Relaxed structures from a DFT study of SiClF2 adsorbed on Si-terminated ZrSi2(021) (axes c < a < b)

They can include metastable forms and reference structures, such as a clean host or a free molecule. Learned potentials proposed many of the starting structures, and made any amorphous part.

A slab (ClF2Si37Zr18), relaxed in rev-vdW-DF2 with the first 30 atoms held:
58
Lattice="9.9472 0 0 -3.7619 9.2084 0 0 0 25" pbc="T T F"
Si 2.498 0.55 6
Si 4.559 3.619 6
Si 6.621 6.689 6
Si 7.399 1.712 6.352
Si -0.487 4.781 6.352
Si 1.575 7.851 6.352
Zr 9.669 0.187 7.045
Zr 1.783 3.256 7.045
Zr 3.845 6.326 7.045
Zr 4.782 1.242 7.301
Zr 6.844 4.311 7.301
Zr -1.041 7.381 7.301
Si -0.833 2.787 7.994
Si 1.229 5.856 7.994
Si 3.291 8.926 7.994
Si 2.007 0.879 8.345
Si 4.068 3.949 8.345
Si 6.13 7.018 8.345
Si 5.917 2.707 9.291
Si -1.969 5.777 9.291
Si 0.093 8.846 9.291
Si 8.756 0.8 9.642
Si 0.871 3.869 9.642
Si 2.932 6.939 9.642
Zr 3.141 2.345 10.335
Zr 5.202 5.414 10.335
Zr -2.683 8.484 10.335
Zr 6.14 0.33 10.591
Zr 8.202 3.4 10.591
Zr 0.316 6.469 10.591
Si 0.505 1.889 11.298
Si 2.576 4.961 11.273
Si 4.629 8.017 11.274
Si -0.395 9.174 11.635
Si 5.415 3.058 11.656
Si -2.483 6.109 11.656
Si 7.25 1.824 12.58
Si -0.647 4.876 12.58
Si 1.417 7.957 12.593
Si 2.278 2.966 13.018
Si 4.33 5.999 12.996
Si -3.584 9.046 13.024
Zr 4.599 1.387 13.606
Zr 6.63 4.456 13.647
Zr -1.244 7.496 13.606
Zr -0.404 2.498 13.891
Zr 1.677 5.557 13.868
Zr 3.736 8.623 13.867
Si 1.951 0.923 14.346
Si 3.908 4.089 14.545
Si 5.936 7.109 14.543
Si 7.008 1.946 14.913
Si -0.852 5.054 14.913
Si 1.195 8.105 14.931
F -0.035 2.258 16.427
Si 1.354 1.38 16.529
F 2.35 2.33 17.341
Cl -2.832 8.997 17.746

A slab (ClF2Si37Zr18), relaxed in rev-vdW-DF2 with the first 30 atoms held:
58
Lattice="9.9472 0 0 -3.7619 9.2084 0 0 0 25" pbc="T T F"
Si 2.498 0.55 6
Si 4.559 3.619 6
Si 6.621 6.689 6
Si 7.399 1.712 6.352
Si -0.487 4.781 6.352
Si 1.575 7.851 6.352
Zr 9.669 0.187 7.045
Zr 1.783 3.256 7.045
Zr 3.845 6.326 7.045
Zr 4.782 1.242 7.301
Zr 6.844 4.311 7.301
Zr -1.041 7.381 7.301
Si -0.833 2.787 7.994
Si 1.229 5.856 7.994
Si 3.291 8.926 7.994
Si 2.007 0.879 8.345
Si 4.068 3.949 8.345
Si 6.13 7.018 8.345
Si 5.917 2.707 9.291
Si -1.969 5.777 9.291
Si 0.093 8.846 9.291
Si 8.756 0.8 9.642
Si 0.871 3.869 9.642
Si 2.932 6.939 9.642
Zr 3.141 2.345 10.335
Zr 5.202 5.414 10.335
Zr -2.683 8.484 10.335
Zr 6.14 0.33 10.591
Zr 8.202 3.4 10.591
Zr 0.316 6.469 10.591
Si 0.504 1.878 11.274
Si 2.567 4.957 11.31
Si 4.638 8.032 11.274
Si 5.428 3.035 11.632
Si -2.468 6.127 11.653
Si -0.42 9.176 11.654
Si 7.24 1.818 12.59
Si -0.63 4.893 12.58
Si 1.418 7.941 12.58
Si 2.234 2.903 13.024
Si 4.342 6.043 13.024
Si -3.552 9.068 13.004
Zr 4.578 1.358 13.596
Zr 6.659 4.457 13.596
Zr -1.254 7.524 13.648
Zr -0.391 2.483 13.867
Zr 1.659 5.567 13.925
Zr 3.739 8.631 13.867
Si 4.006 3.991 14.332
Si 1.813 0.976 14.554
Si 5.968 7.161 14.554
Si 7.012 1.972 14.926
Si -0.892 5.014 14.908
Si 1.206 8.137 14.908
Si 3.679 4.212 16.597
Cl 1.945 5.368 16.882
F 3.42 2.855 17.4
F 4.833 4.975 17.396

A slab (ClF2Si37Zr18), relaxed in rev-vdW-DF2 with the first 30 atoms held:
58
Lattice="9.9472 0 0 -3.7619 9.2084 0 0 0 25" pbc="T T F"
Si 2.498 0.55 6
Si 4.559 3.619 6
Si 6.621 6.689 6
Si 7.399 1.712 6.352
Si -0.487 4.781 6.352
Si 1.575 7.851 6.352
Zr 9.669 0.187 7.045
Zr 1.783 3.256 7.045
Zr 3.845 6.326 7.045
Zr 4.782 1.242 7.301
Zr 6.844 4.311 7.301
Zr -1.041 7.381 7.301
Si -0.833 2.787 7.994
Si 1.229 5.856 7.994
Si 3.291 8.926 7.994
Si 2.007 0.879 8.345
Si 4.068 3.949 8.345
Si 6.13 7.018 8.345
Si 5.917 2.707 9.291
Si -1.969 5.777 9.291
Si 0.093 8.846 9.291
Si 8.756 0.8 9.642
Si 0.871 3.869 9.642
Si 2.932 6.939 9.642
Zr 3.141 2.345 10.335
Zr 5.202 5.414 10.335
Zr -2.683 8.484 10.335
Zr 6.14 0.33 10.591
Zr 8.202 3.4 10.591
Zr 0.316 6.469 10.591
Si 0.505 1.888 11.309
Si 2.576 4.963 11.274
Si 4.627 8.017 11.274
Si -0.395 9.174 11.632
Si 5.418 3.057 11.654
Si -2.482 6.106 11.653
Si 7.255 1.823 12.58
Si -0.644 4.872 12.58
Si 1.416 7.958 12.59
Si 2.28 2.973 13.023
Si 4.333 5.998 13.004
Si -3.59 9.042 13.024
Zr 4.597 1.388 13.596
Zr 6.631 4.455 13.648
Zr -1.246 7.497 13.596
Zr -0.403 2.498 13.924
Zr 1.677 5.562 13.867
Zr 3.732 8.622 13.867
Si 1.944 0.921 14.333
Si 3.905 4.091 14.554
Si 5.937 7.115 14.555
Si 6.994 1.945 14.908
Si -0.856 5.068 14.908
Si 1.188 8.111 14.926
Si 1.618 1.141 16.599
Cl -0.114 2.302 16.881
F 2.772 1.903 17.4
F -2.408 8.994 17.403

A slab (ClF2Si37Zr18), relaxed in rev-vdW-DF2 with the first 30 atoms held:
58
Lattice="9.9472 0 0 -3.7619 9.2084 0 0 0 25" pbc="T T F"
Si 2.498 0.55 6
Si 4.559 3.619 6
Si 6.621 6.689 6
Si 7.399 1.712 6.352
Si -0.487 4.781 6.352
Si 1.575 7.851 6.352
Zr 9.669 0.187 7.045
Zr 1.783 3.256 7.045
Zr 3.845 6.326 7.045
Zr 4.782 1.242 7.301
Zr 6.844 4.311 7.301
Zr -1.041 7.381 7.301
Si -0.833 2.787 7.994
Si 1.229 5.856 7.994
Si 3.291 8.926 7.994
Si 2.007 0.879 8.345
Si 4.068 3.949 8.345
Si 6.13 7.018 8.345
Si 5.917 2.707 9.291
Si -1.969 5.777 9.291
Si 0.093 8.846 9.291
Si 8.756 0.8 9.642
Si 0.871 3.869 9.642
Si 2.932 6.939 9.642
Zr 3.141 2.345 10.335
Zr 5.202 5.414 10.335
Zr -2.683 8.484 10.335
Zr 6.14 0.33 10.591
Zr 8.202 3.4 10.591
Zr 0.316 6.469 10.591
Si 0.504 1.888 11.299
Si 2.576 4.961 11.273
Si 4.628 8.017 11.273
Si -0.395 9.174 11.636
Si 5.415 3.057 11.656
Si -2.483 6.108 11.656
Si 7.251 1.824 12.581
Si -0.646 4.875 12.58
Si 1.418 7.957 12.593
Si 2.279 2.966 13.024
Si 4.332 6.001 12.995
Si -3.585 9.047 13.018
Zr 4.599 1.386 13.607
Zr 6.63 4.455 13.647
Zr -1.244 7.496 13.605
Zr -0.404 2.499 13.895
Zr 1.678 5.558 13.867
Zr 3.737 8.623 13.868
Si 1.946 0.913 14.348
Si 3.911 4.095 14.542
Si 5.939 7.112 14.544
Si 7.006 1.946 14.913
Si -0.851 5.056 14.913
Si 1.196 8.106 14.93
F -0.051 2.244 16.422
Si 1.288 1.29 16.529
F 0.777 0.01 17.337
Cl 2.588 2.287 17.756
